Relaxed point defects in Ba3InScO5Cu2Te2 (C2/m)

Each is one defect in a periodic cell, named by the atoms that it adds and removes. Nearby atoms may have rearranged, and its site needn't be the most stable one. Unless it was free, the lattice is the bulk crystal's, which may come from another functional.

In in place of one Te atom (Ba18Cu12In7O30Sc6Te11, charge +2, atomic moments summing to 0.5 μB), loosely relaxed in r2SCAN:
84
Lattice="1.1562 -4.2683 -8.45 -1.1562 -8.5367 8.45 -14.6753 -6.4025 -0.1014" pbc="T T T"
O -1.403 -6.404 -6.633
Sc -1.114 -4.27 -6.6
O 0.814 -4.279 -6.361
In -11.797 -10.679 -6.177
O -11.601 -8.541 -6.151
Te -8.213 -10.679 -5.738
Cu -6.704 -8.492 -5.214
Ba -3.332 -6.411 -4.744
O -1.672 -4.272 -4.553
O -1.665 -8.528 -4.545
Ba 0.561 -6.407 -4.238
O -11.874 -10.677 -4.003
Ba -10.237 -12.815 -3.819
Cu -6.69 -10.662 -3.755
Ba -10.236 -8.536 -3.817
Cu -6.907 -6.378 -3.456
Te -5.422 -4.265 -2.857
Te -5.551 -8.564 -2.834
O -1.971 -10.663 -2.388
In -1.729 -8.533 -2.368
O -2 -6.407 -2.41
In -1.757 -4.266 -2.38
O -14.349 -14.907 -2.201
O -14.373 -10.683 -2.198
Sc -12.431 -14.929 -1.954
Sc -12.457 -10.678 -1.971
O -12.101 -12.797 -1.916
O -12.117 -8.552 -1.92
Te -8.664 -14.91 -1.466
In -8.25 -10.669 -1.543
Te -8.672 -6.431 -1.446
Cu -7.221 -4.268 -0.882
Cu -7.157 -12.927 -0.779
Cu -7.163 -8.409 -0.771
Ba -3.917 -10.668 -0.487
Ba -3.914 -6.4 -0.506
Ba -3.923 -2.13 -0.499
O -2.285 -12.8 -0.272
O -2.27 -8.537 -0.265
O -2.275 -4.264 -0.27
Ba -0.013 -10.667 0.008
Ba -0.035 -6.402 0.004
Ba -0.029 -2.137 0
O -12.43 -14.923 0.167
O -12.399 -10.684 0.151
O -12.417 -6.415 0.167
Ba -10.805 -17.063 0.398
Ba -10.788 -12.807 0.392
Ba -10.798 -8.559 0.381
Cu -7.461 -14.993 0.853
Cu -7.371 -10.652 0.861
Cu -7.463 -6.335 0.861
Te -5.985 -12.806 1.438
Te -5.971 -8.508 1.447
Te -5.971 -4.268 1.403
O -2.555 -10.668 1.822
O -2.552 -6.399 1.812
Sc -2.264 -4.269 1.844
Sc -2.262 -8.533 1.856
O -0.338 -8.533 2.115
O -0.336 -4.261 2.089
In -12.945 -14.94 2.283
O -12.736 -12.806 2.308
In -12.945 -10.675 2.269
O -12.728 -8.546 2.29
Te -9.336 -14.936 2.732
Te -9.299 -10.7 2.689
Cu -7.85 -12.826 3.329
Cu -7.868 -8.602 3.27
Ba -4.474 -10.667 3.715
Ba -4.433 -6.389 3.716
O -2.836 -8.533 3.906
Ba -15.24 -12.803 4.127
Ba -0.596 -10.67 4.217
O -13.02 -14.935 4.46
O -13.02 -10.679 4.45
Ba -11.368 -12.808 4.653
Cu -8.057 -10.691 4.994
Te -6.7 -8.496 5.621
O -3.147 -10.662 6.048
In -2.893 -8.528 6.078
O -15.512 -14.959 6.252
Sc -13.594 -14.942 6.503
O -13.301 -12.802 6.532

In in place of one Te atom (Ba18Cu12In7O30Sc6Te11, charge -2, atomic moments summing to 0.6 μB), loosely relaxed in r2SCAN:
84
Lattice="1.1562 -4.2683 -8.45 -1.1562 -8.5367 8.45 -14.6753 -6.4025 -0.1014" pbc="T T T"
O -1.293 -6.41 -6.623
Sc -0.987 -4.274 -6.587
O -13.735 -10.673 -6.427
In -11.492 -10.679 -6.123
In -8.282 -10.682 -5.779
Cu -6.753 -8.63 -5.108
Ba -3.298 -6.407 -4.774
O -1.675 -8.556 -4.566
O -1.594 -4.274 -4.555
Ba -13.997 -12.757 -4.354
Ba -13.996 -8.593 -4.355
O -11.978 -10.681 -3.911
Ba -10.194 -12.802 -3.773
Ba -10.179 -8.552 -3.791
Cu -7.039 -10.657 -3.537
Cu -6.793 -6.414 -3.517
Te -5.374 -4.263 -2.86
Te -5.376 -8.548 -2.847
O -1.974 -10.676 -2.425
In -1.753 -8.537 -2.386
O -1.987 -6.4 -2.405
In -1.738 -4.267 -2.371
O -14.357 -14.93 -2.224
O -14.371 -10.699 -2.114
Sc -12.432 -14.942 -1.951
O -12.143 -12.818 -1.889
Sc -12.435 -10.679 -1.907
O -12.157 -8.542 -1.914
Te -8.638 -6.409 -1.587
Te -8.684 -14.935 -1.492
Te -8.703 -10.678 -1.433
Cu -7.204 -12.783 -0.907
Cu -7.218 -8.536 -0.898
Cu -7.225 -4.282 -0.896
Ba -3.887 -10.673 -0.48
Ba -3.97 -6.406 -0.501
Ba -3.888 -2.134 -0.473
O -2.167 -12.81 -0.25
O -2.241 -8.524 -0.262
O -2.281 -4.288 -0.262
Ba -14.589 -17.137 -0.045
Ba -14.58 -8.49 -0.043
Ba -0.032 -6.417 -0.022
O -12.51 -6.403 0.068
O -12.438 -14.933 0.157
O -12.396 -10.693 0.194
Ba -10.747 -17.096 0.374
Ba -10.736 -12.814 0.408
Ba -10.743 -8.524 0.389
Cu -7.453 -14.931 0.774
Cu -7.443 -10.665 0.815
Cu -7.694 -6.381 0.833
Te -5.971 -12.808 1.384
Te -6.029 -8.525 1.399
Te -6.006 -4.264 1.381
O -2.455 -10.674 1.82
O -2.619 -6.408 1.804
Sc -2.255 -4.302 1.847
Sc -2.254 -8.515 1.854
O -0.338 -8.383 2.135
O -0.335 -4.44 2.104
O -12.856 -17.009 2.292
In -12.934 -14.913 2.279
O -12.614 -12.815 2.327
In -12.937 -10.716 2.291
O -12.862 -8.618 2.302
Te -9.262 -14.964 2.711
Te -9.259 -10.659 2.77
Cu -7.814 -12.811 3.318
Cu -7.928 -8.455 3.405
Ba -4.461 -10.677 3.667
Ba -4.558 -6.4 3.677
O -2.864 -8.524 3.872
Ba -0.629 -6.401 4.247
O -12.979 -14.937 4.449
O -13.017 -10.685 4.47
Ba -11.324 -12.811 4.665
Cu -7.981 -10.653 5.029
Te -6.508 -8.536 5.635
O -3.151 -10.68 6.034
O -15.507 -14.934 6.143
In -2.903 -8.548 6.053
Sc -13.585 -14.944 6.46
O -13.306 -12.804 6.518

In in place of one Ba atom (Ba17Cu12In7O30Sc6Te12, charge +1), relaxed in r2SCAN:
84
Lattice="1.1562 -4.2683 -8.45 -1.1562 -8.5367 8.45 -14.6753 -6.4025 -0.1014" pbc="T T T"
O -1.341 -6.423 -6.644
Sc -1.099 -4.276 -6.619
O 0.831 -4.271 -6.353
In -11.774 -10.674 -6.146
O -11.604 -8.515 -6.103
Te -8.126 -10.663 -5.725
Cu -6.698 -8.482 -5.18
Ba -3.341 -6.417 -4.784
O -1.679 -8.562 -4.576
O -1.645 -4.268 -4.575
Ba 0.549 -6.37 -4.244
Ba 0.542 -2.168 -4.229
O -11.866 -10.673 -3.985
Ba -10.147 -12.812 -3.76
Ba -10.183 -8.534 -3.784
Cu -6.888 -10.685 -3.435
Cu -6.853 -6.441 -3.365
Te -5.405 -8.55 -2.901
Te -5.37 -4.287 -2.864
O -1.968 -10.677 -2.434
In -1.746 -8.545 -2.403
O -1.943 -6.41 -2.423
In -1.757 -4.271 -2.4
O -14.332 -14.947 -2.257
O -14.35 -10.681 -2.223
Sc -12.423 -10.686 -1.955
Sc -12.413 -14.914 -1.927
O -12.14 -12.828 -1.947
O -12.151 -8.532 -1.906
Te -8.879 -6.159 -1.675
Te -8.694 -14.934 -1.462
Te -8.665 -10.589 -1.455
Cu -7.29 -8.299 -1.088
Cu -7.243 -12.815 -0.888
Cu -7.218 -4.248 -0.93
Ba -3.947 -10.666 -0.523
Ba -3.942 -6.419 -0.525
Ba -3.93 -2.146 -0.52
O -2.259 -12.807 -0.279
O -2.235 -8.54 -0.285
O -2.219 -4.285 -0.271
Ba -0.056 -6.401 -0.058
Ba -0.044 -10.685 0.031
Ba -0.01 -2.156 0.014
O -12.446 -14.916 0.172
O -12.436 -10.727 0.181
O -12.424 -6.384 0.191
Ba -10.743 -17.033 0.445
Ba -10.708 -12.805 0.422
Ba -10.739 -8.546 0.425
Cu -7.536 -6.333 0.648
Cu -7.537 -14.914 0.88
Cu -7.542 -10.783 0.891
Te -6.175 -8.531 1.274
Te -6.026 -4.269 1.347
Te -5.959 -12.82 1.371
O -2.514 -10.659 1.792
Sc -2.245 -8.528 1.833
O -2.582 -6.413 1.792
Sc -2.239 -4.293 1.847
O -0.32 -8.452 2.112
O -0.306 -4.376 2.16
In -12.929 -14.93 2.292
In -12.898 -10.703 2.304
O -12.739 -8.566 2.349
O -12.525 -12.829 2.543
Te -9.339 -14.878 2.825
Te -9.372 -10.751 2.84
Cu -7.788 -12.802 3.32
Cu -7.873 -8.594 3.328
Ba -4.509 -10.653 3.647
Ba -4.546 -6.428 3.65
O -2.813 -8.534 3.877
Ba -0.725 -6.415 4.228
O -12.973 -14.815 4.488
O -12.864 -10.849 4.498
In -11.902 -12.856 4.688
Cu -8.033 -10.711 5.068
Te -6.575 -8.545 5.585
O -3.118 -10.676 6.014
In -2.909 -8.544 6.061
O -15.505 -14.936 6.26
O -13.23 -12.805 6.484
Sc -13.58 -14.969 6.552

In in place of one Ba atom (Ba17Cu12In7O30Sc6Te12, charge -1), loosely relaxed in r2SCAN:
84
Lattice="1.1562 -4.2683 -8.45 -1.1562 -8.5367 8.45 -14.6753 -6.4025 -0.1014" pbc="T T T"
O -1.416 -6.391 -6.649
Sc -1.096 -4.268 -6.608
O 0.837 -4.272 -6.36
In -11.762 -10.671 -6.162
O -11.537 -8.541 -6.133
Te -8.142 -10.677 -5.711
Cu -6.675 -8.54 -5.134
Ba -3.351 -6.396 -4.766
O -1.641 -8.529 -4.558
O -1.656 -4.265 -4.564
Ba -14.095 -12.815 -4.33
O -11.871 -10.674 -3.986
Ba -10.189 -12.838 -3.785
Ba -10.188 -8.51 -3.782
Cu -6.877 -10.661 -3.449
Cu -6.887 -6.4 -3.444
Te -5.398 -8.534 -2.851
Te -5.404 -4.265 -2.859
O -1.942 -10.668 -2.41
In -1.749 -8.527 -2.383
O -1.993 -6.395 -2.425
In -1.746 -4.266 -2.387
O -14.352 -10.67 -2.183
O -14.369 -14.878 -2.127
Sc -12.43 -14.935 -1.945
O -12.124 -12.803 -1.899
Sc -12.416 -10.676 -1.94
O -12.129 -8.544 -1.907
Te -8.717 -14.973 -1.518
Te -8.692 -10.679 -1.491
Te -8.699 -6.389 -1.506
Cu -7.276 -12.853 -0.879
Cu -7.238 -8.517 -0.892
Cu -7.221 -4.266 -0.898
Ba -3.948 -10.672 -0.517
Ba -3.935 -6.395 -0.513
Ba -3.949 -2.129 -0.517
O -2.274 -12.803 -0.276
O -2.298 -8.541 -0.28
O -2.274 -4.26 -0.275
Ba -14.669 -17.075 -0.107
Ba -14.665 -12.803 -0.078
Ba -14.67 -8.539 -0.098
O -12.398 -14.947 0.176
O -12.41 -10.668 0.177
O -12.417 -6.406 0.169
Ba -10.743 -17.075 0.377
Ba -10.759 -12.811 0.437
Ba -10.733 -8.542 0.403
Cu -7.513 -14.935 0.78
Cu -7.492 -10.633 0.813
Cu -7.467 -6.391 0.772
Te -6.011 -12.79 1.382
Te -5.979 -8.519 1.387
Te -5.983 -4.264 1.383
O -2.572 -10.682 1.801
Sc -2.255 -8.556 1.83
O -2.499 -6.401 1.809
Sc -2.256 -4.25 1.837
O -0.331 -8.637 2.045
O -0.335 -4.166 2.058
O -12.933 -12.806 2.246
In -12.931 -14.938 2.29
In -12.932 -10.676 2.295
O -12.698 -8.534 2.315
Te -9.316 -14.951 2.747
Te -9.311 -10.693 2.756
Cu -7.868 -12.829 3.333
Cu -7.838 -8.566 3.314
Ba -4.504 -10.669 3.686
Ba -4.476 -6.401 3.685
O -2.798 -8.541 3.885
Ba -15.208 -12.806 4.106
Ba -0.579 -10.665 4.221
O -13.143 -14.954 4.442
O -13.165 -10.646 4.444
In -11.569 -12.823 4.738
Cu -8.038 -10.665 5.008
Te -6.566 -8.527 5.596
O -3.141 -10.671 6.03
In -2.903 -8.538 6.062
O -15.521 -15.006 6.289
Sc -13.589 -14.947 6.502
O -13.403 -12.807 6.521

In in place of one Cu atom (Ba18Cu11In7O30Sc6Te12, charge +2), relaxed in r2SCAN:
84
Lattice="1.1562 -4.2683 -8.45 -1.1562 -8.5367 8.45 -14.6753 -6.4025 -0.1014" pbc="T T T"
O -1.371 -6.403 -6.648
Sc -1.086 -4.269 -6.617
O 0.831 -4.263 -6.359
In -11.793 -10.672 -6.166
O -11.544 -8.545 -6.136
Te -8.122 -10.681 -5.812
Cu -6.615 -8.432 -5.196
Ba -3.303 -6.379 -4.784
O -1.665 -8.527 -4.56
O -1.644 -4.266 -4.571
Ba 0.569 -6.404 -4.239
O -11.839 -10.675 -3.99
Ba -10.235 -12.829 -3.794
Ba -10.236 -8.519 -3.79
In -6.887 -10.663 -3.361
Cu -6.958 -6.319 -3.419
Te -5.394 -4.263 -2.855
Te -5.371 -8.417 -2.836
O -1.973 -10.669 -2.419
In -1.723 -8.532 -2.388
O -1.985 -6.402 -2.425
In -1.738 -4.268 -2.395
O -14.344 -14.93 -2.223
O -14.352 -10.681 -2.219
Sc -12.427 -14.94 -1.959
Sc -12.437 -10.681 -1.955
O -12.125 -12.808 -1.914
O -12.136 -8.545 -1.91
Te -8.696 -14.947 -1.483
Te -8.71 -6.414 -1.453
Te -8.746 -10.68 -1.337
Cu -7.21 -4.265 -0.899
Cu -7.235 -12.881 -0.84
Cu -7.239 -8.491 -0.826
Ba -3.872 -10.676 -0.496
Ba -3.875 -6.371 -0.491
Ba -3.893 -2.15 -0.492
O -2.261 -12.812 -0.29
O -2.254 -8.531 -0.283
O -2.232 -4.262 -0.271
Ba -14.659 -17.069 -0.104
Ba -0.001 -6.404 0.003
Ba -0.021 -2.144 -0.004
O -12.445 -14.948 0.166
O -12.42 -10.685 0.165
O -12.414 -6.397 0.177
Ba -10.782 -17.052 0.38
Ba -10.805 -12.85 0.412
Ba -10.83 -8.535 0.394
Cu -7.459 -14.957 0.814
Cu -7.359 -6.372 0.753
Cu -7.391 -10.651 0.89
Te -5.971 -12.806 1.378
Te -5.929 -8.519 1.379
Te -5.956 -4.26 1.383
O -2.536 -10.673 1.794
Sc -2.243 -8.542 1.839
O -2.527 -6.401 1.808
Sc -2.241 -4.265 1.854
O -0.326 -8.554 2.106
O -0.324 -4.266 2.113
In -12.941 -14.951 2.288
O -12.731 -12.817 2.32
In -12.938 -10.679 2.279
O -12.718 -8.538 2.313
Te -9.301 -14.938 2.739
Te -9.324 -10.697 2.705
Cu -7.771 -8.691 3.215
Cu -7.805 -12.812 3.314
Ba -4.453 -10.692 3.665
Ba -4.411 -6.396 3.675
O -2.818 -8.544 3.883
Ba -15.218 -12.809 4.118
Ba -0.59 -10.672 4.221
O -13.019 -14.946 4.463
O -13.009 -10.676 4.453
Ba -11.351 -12.815 4.668
Cu -8.103 -10.742 4.983
Te -6.534 -8.646 5.585
O -3.131 -10.669 6.027
In -2.881 -8.536 6.056
O -15.503 -14.944 6.245
Sc -13.585 -14.94 6.504
O -13.301 -12.806 6.532

In in place of one Cu atom (Ba18Cu11In7O30Sc6Te12, charge +1, atomic moments summing to 0.7 μB), relaxed in r2SCAN:
84
Lattice="1.1562 -4.2683 -8.45 -1.1562 -8.5367 8.45 -14.6753 -6.4025 -0.1014" pbc="T T T"
O -1.345 -6.404 -6.623
Sc -1.077 -4.266 -6.607
O 0.841 -4.254 -6.342
In -11.761 -10.674 -6.182
O -11.569 -8.531 -6.155
Te -8.331 -10.68 -5.908
Cu -6.595 -8.391 -5.13
Ba -3.303 -6.377 -4.768
O -1.674 -8.529 -4.55
O -1.639 -4.264 -4.566
Ba 0.576 -6.396 -4.24
Ba 0.58 -2.142 -4.23
O -11.851 -10.682 -3.998
Ba -10.225 -12.828 -3.806
Ba -10.227 -8.528 -3.807
In -6.795 -10.664 -3.52
Cu -6.916 -6.31 -3.409
Te -5.296 -8.334 -2.77
Te -5.38 -4.257 -2.837
O -1.969 -10.668 -2.403
In -1.744 -8.524 -2.377
O -1.958 -6.39 -2.405
In -1.734 -4.268 -2.386
O -14.353 -14.929 -2.227
O -14.346 -10.691 -2.227
Sc -12.434 -14.937 -1.967
Sc -12.434 -10.688 -1.967
O -12.125 -12.811 -1.921
O -12.153 -8.551 -1.932
Te -8.692 -14.942 -1.488
Te -8.711 -6.418 -1.482
Te -8.71 -10.687 -1.398
Cu -7.207 -12.859 -0.882
Cu -7.22 -8.519 -0.875
Cu -7.222 -4.276 -0.901
Ba -3.887 -10.67 -0.492
Ba -3.874 -6.354 -0.457
Ba -3.875 -2.172 -0.461
O -2.239 -12.813 -0.271
O -2.249 -8.522 -0.261
O -2.213 -4.268 -0.25
Ba -14.667 -17.08 -0.099
Ba -14.671 -12.805 -0.106
Ba -0.005 -2.135 -0.002
O -12.475 -6.405 0.134
O -12.455 -14.932 0.157
O -12.441 -10.699 0.158
Ba -10.797 -17.043 0.353
Ba -10.786 -12.835 0.405
Ba -10.827 -8.563 0.363
Cu -7.464 -14.947 0.8
Cu -7.454 -6.385 0.779
Cu -7.401 -10.663 0.862
Te -5.973 -12.814 1.379
Te -5.968 -8.507 1.386
Te -6.004 -4.275 1.403
O -2.529 -10.671 1.799
O -2.538 -6.399 1.841
Sc -2.251 -8.535 1.856
Sc -2.236 -4.273 1.877
O -0.333 -8.533 2.124
O -0.325 -4.296 2.14
In -12.944 -14.941 2.282
O -12.704 -12.815 2.316
In -12.936 -10.687 2.281
O -12.748 -8.554 2.293
Te -9.295 -14.931 2.745
Te -9.304 -10.694 2.725
Cu -7.796 -12.81 3.326
Cu -7.745 -8.694 3.263
Ba -4.457 -10.696 3.671
Ba -4.46 -6.397 3.707
O -2.838 -8.543 3.889
Ba -15.245 -12.811 4.132
O -13.007 -14.945 4.453
O -13.004 -10.676 4.454
Ba -11.349 -12.813 4.666
Cu -8.065 -10.728 5.002
Te -6.456 -8.723 5.654
O -3.105 -10.681 6.045
In -2.899 -8.544 6.062
O -15.508 -14.938 6.201
Sc -13.592 -14.943 6.486
O -13.317 -12.803 6.518

In in place of one Sc atom (Ba18Cu12In7O30Sc5Te12, charge -2), loosely relaxed in r2SCAN:
84
Lattice="1.1562 -4.2683 -8.45 -1.1562 -8.5367 8.45 -14.6753 -6.4025 -0.1014" pbc="T T T"
O -1.387 -6.4 -6.64
Sc -1.091 -4.27 -6.606
O 0.821 -4.243 -6.341
In -11.756 -10.666 -6.209
O -11.563 -8.514 -6.134
Te -8.071 -10.681 -5.672
Cu -6.616 -8.551 -5.098
Ba -3.322 -6.399 -4.762
O -1.697 -8.54 -4.586
O -1.675 -4.265 -4.582
Ba -14.076 -12.768 -4.294
Ba -14.072 -8.565 -4.295
O -11.862 -10.668 -4.019
Ba -10.225 -12.804 -3.801
Ba -10.223 -8.54 -3.785
Cu -6.786 -10.653 -3.419
Cu -6.835 -6.399 -3.413
Te -5.322 -8.512 -2.829
Te -5.351 -4.264 -2.83
O -2.032 -10.668 -2.422
In -1.796 -8.539 -2.396
O -1.948 -6.399 -2.41
In -1.749 -4.265 -2.39
O -14.373 -10.679 -2.243
O 0.272 -8.623 -2.136
Sc -12.473 -14.99 -1.955
O -12.231 -12.918 -1.927
In -12.304 -10.671 -1.934
O -12.247 -8.424 -1.929
Te -8.685 -14.938 -1.488
Te -8.597 -10.68 -1.495
Te -8.682 -6.415 -1.484
Cu -7.196 -12.824 -0.876
Cu -7.193 -8.537 -0.893
Cu -7.216 -4.266 -0.9
Ba -3.934 -10.666 -0.499
Ba -3.894 -6.396 -0.496
Ba -3.892 -2.135 -0.503
O -2.259 -12.798 -0.253
O -2.252 -8.54 -0.248
O -2.22 -4.265 -0.246
Ba -14.64 -12.773 -0.135
Ba -14.644 -8.567 -0.131
Ba -0.029 -10.665 0.01
O -12.453 -14.959 0.127
O -12.464 -6.379 0.097
O -12.484 -10.676 0.192
Ba -10.784 -17.078 0.416
Ba -10.796 -12.809 0.386
Ba -10.808 -8.535 0.395
Cu -7.462 -14.94 0.796
Cu -7.436 -10.668 0.804
Cu -7.448 -6.386 0.791
Te -5.956 -12.82 1.395
Te -5.959 -8.52 1.386
Te -5.96 -4.258 1.372
O -2.551 -10.668 1.801
Sc -2.254 -8.534 1.849
O -2.553 -6.4 1.817
Sc -2.251 -4.262 1.861
O -0.34 -8.536 2.132
O -0.348 -4.296 2.165
In -12.93 -14.939 2.283
O -12.71 -12.829 2.301
In -12.934 -10.683 2.329
O -12.742 -8.543 2.303
Te -9.246 -14.952 2.768
Te -9.231 -10.675 2.765
Cu -7.779 -12.816 3.351
Cu -7.769 -8.542 3.357
Ba -4.483 -10.668 3.679
Ba -4.516 -6.398 3.678
O -2.853 -8.527 3.858
Ba -0.607 -6.405 4.199
O -13.013 -14.924 4.487
O -13.014 -10.695 4.511
Ba -11.351 -12.81 4.648
Cu -7.982 -10.659 5.035
Te -6.487 -8.543 5.628
O -3.101 -10.667 6.032
In -2.955 -8.528 6.051
O -0.888 -8.435 6.294
Sc -13.635 -14.886 6.474
O -13.262 -12.805 6.539

In in place of one Sc atom (Ba18Cu12In7O30Sc5Te12, charge -1, atomic moments summing to 0.7 μB), loosely relaxed in r2SCAN:
84
Lattice="1.1562 -4.2683 -8.45 -1.1562 -8.5367 8.45 -14.6753 -6.4025 -0.1014" pbc="T T T"
O -1.383 -6.4 -6.642
Sc -1.098 -4.268 -6.608
O 0.819 -4.247 -6.337
In -11.769 -10.666 -6.2
O -11.565 -8.521 -6.134
Te -8.097 -10.681 -5.69
Cu -6.636 -8.549 -5.108
Ba -3.331 -6.401 -4.765
O -1.683 -8.539 -4.572
O -1.676 -4.266 -4.574
Ba -14.087 -12.775 -4.294
Ba -14.084 -8.559 -4.298
O -11.856 -10.669 -4.026
Ba -10.201 -12.808 -3.804
Ba -10.199 -8.537 -3.797
Cu -6.836 -10.656 -3.421
Cu -6.855 -6.396 -3.42
Te -5.36 -8.52 -2.84
Te -5.367 -4.263 -2.838
O -2.007 -10.668 -2.422
In -1.766 -8.539 -2.393
O -1.957 -6.404 -2.415
In -1.751 -4.265 -2.392
O -14.376 -15.004 -2.222
O -14.376 -10.677 -2.233
Sc -12.446 -14.979 -1.948
O -12.186 -12.892 -1.917
In -12.323 -10.673 -1.937
O -12.194 -8.452 -1.919
Te -8.688 -14.94 -1.487
Te -8.637 -10.68 -1.48
Te -8.687 -6.409 -1.483
Cu -7.21 -12.822 -0.881
Cu -7.207 -8.537 -0.895
Cu -7.215 -4.266 -0.898
Ba -3.929 -10.666 -0.504
Ba -3.906 -6.398 -0.502
Ba -3.906 -2.134 -0.506
O -2.255 -12.799 -0.267
O -2.251 -8.539 -0.264
O -2.238 -4.264 -0.262
Ba -14.652 -12.78 -0.132
Ba -14.654 -8.565 -0.133
Ba -0.025 -10.664 0.003
O -12.438 -6.385 0.133
O -12.439 -14.954 0.152
O -12.461 -10.675 0.201
Ba -10.766 -17.074 0.425
Ba -10.781 -12.811 0.411
Ba -10.786 -8.538 0.415
Cu -7.462 -14.939 0.796
Cu -7.441 -10.668 0.804
Cu -7.449 -6.386 0.791
Te -5.965 -12.814 1.389
Te -5.969 -8.524 1.383
Te -5.968 -4.259 1.377
O -2.546 -10.667 1.802
Sc -2.255 -8.534 1.846
O -2.547 -6.401 1.813
Sc -2.255 -4.264 1.855
O -0.337 -8.537 2.121
O -0.341 -4.289 2.136
In -12.936 -14.94 2.285
O -12.719 -12.823 2.308
In -12.936 -10.679 2.322
O -12.736 -8.538 2.309
Te -9.261 -14.947 2.758
Te -9.251 -10.678 2.757
Cu -7.788 -12.813 3.342
Cu -7.787 -8.538 3.346
Ba -4.487 -10.666 3.68
Ba -4.509 -6.399 3.682
O -2.835 -8.527 3.875
Ba -0.601 -6.405 4.21
O -13.015 -14.929 4.475
O -13.013 -10.69 4.493
Ba -11.337 -12.812 4.643
Cu -8.003 -10.657 5.025
Te -6.522 -8.538 5.617
O -3.109 -10.663 6.032
In -2.921 -8.528 6.057
O -15.531 -14.865 6.217
Sc -13.602 -14.899 6.489
O -13.257 -12.805 6.544
